Relaxed structures: Im-3m Fe(100) on P63/m Si3N4(10-10)

8 cells of Fe(100) on 3 of Si3N4(10-10), with [001] along [0001]; the film is strained by +1.7% and −0.2% in the plane and −0.8% along its normal. The learned potential PET-MAD placed the film on the substrate, for up to three pairs of terminations. DFT then relaxed up to 6 Å on each side of the interface, with the rest of the substrate held and the rest of the film rigid, and the same atoms of each slab alone.

The strained slab of Im-3m Fe(100) alone (Fe72), relaxed in r2SCAN+rVV10:
72
Lattice="2.9027 0 0 0 22.7912 0 0 0 25.6" pbc="T T F"
Fe 0.724 2.669 7.192
Fe 0.724 5.518 7.192
Fe 0.724 8.367 7.192
Fe 0.724 11.216 7.192
Fe 0.724 14.064 7.192
Fe 0.724 16.913 7.192
Fe 0.724 19.762 7.192
Fe 0.724 22.611 7.192
Fe 2.175 1.245 8.527
Fe 2.175 4.094 8.527
Fe 2.175 6.943 8.527
Fe 2.175 9.791 8.527
Fe 2.175 12.64 8.527
Fe 2.175 15.489 8.527
Fe 2.175 18.338 8.527
Fe 2.175 21.187 8.527
Fe 0.724 2.669 9.969
Fe 0.724 5.518 9.969
Fe 0.724 8.367 9.969
Fe 0.724 11.216 9.969
Fe 0.724 14.065 9.969
Fe 0.724 16.914 9.969
Fe 0.724 19.763 9.969
Fe 0.724 22.612 9.969
Fe 2.175 1.245 11.39
Fe 2.175 4.094 11.39
Fe 2.175 6.942 11.39
Fe 2.175 9.791 11.39
Fe 2.175 12.64 11.39
Fe 2.175 15.489 11.39
Fe 2.175 18.338 11.39
Fe 2.175 21.187 11.39
Fe 0.724 2.669 12.8
Fe 0.724 5.518 12.8
Fe 0.724 8.367 12.8
Fe 0.724 11.216 12.8
Fe 0.724 14.065 12.8
Fe 0.724 16.914 12.8
Fe 0.724 19.763 12.8
Fe 0.724 22.612 12.8
Fe 2.175 1.245 14.216
Fe 2.175 4.094 14.216
Fe 2.175 6.943 14.216
Fe 2.175 9.791 14.216
Fe 2.175 12.64 14.216
Fe 2.175 15.489 14.216
Fe 2.175 18.338 14.216
Fe 2.175 21.187 14.216
Fe 0.724 2.669 15.632
Fe 0.724 5.518 15.632
Fe 0.724 8.367 15.632
Fe 0.724 11.216 15.632
Fe 0.724 14.065 15.632
Fe 0.724 16.914 15.632
Fe 0.724 19.763 15.632
Fe 0.724 22.612 15.632
Fe 2.175 1.245 17.048
Fe 2.175 4.094 17.048
Fe 2.175 6.943 17.048
Fe 2.175 9.791 17.048
Fe 2.175 12.64 17.048
Fe 2.175 15.489 17.048
Fe 2.175 18.338 17.048
Fe 2.175 21.187 17.048
Fe 0.724 2.669 18.464
Fe 0.724 5.518 18.464
Fe 0.724 8.367 18.464
Fe 0.724 11.216 18.464
Fe 0.724 14.065 18.464
Fe 0.724 16.914 18.464
Fe 0.724 19.763 18.464
Fe 0.724 22.612 18.464
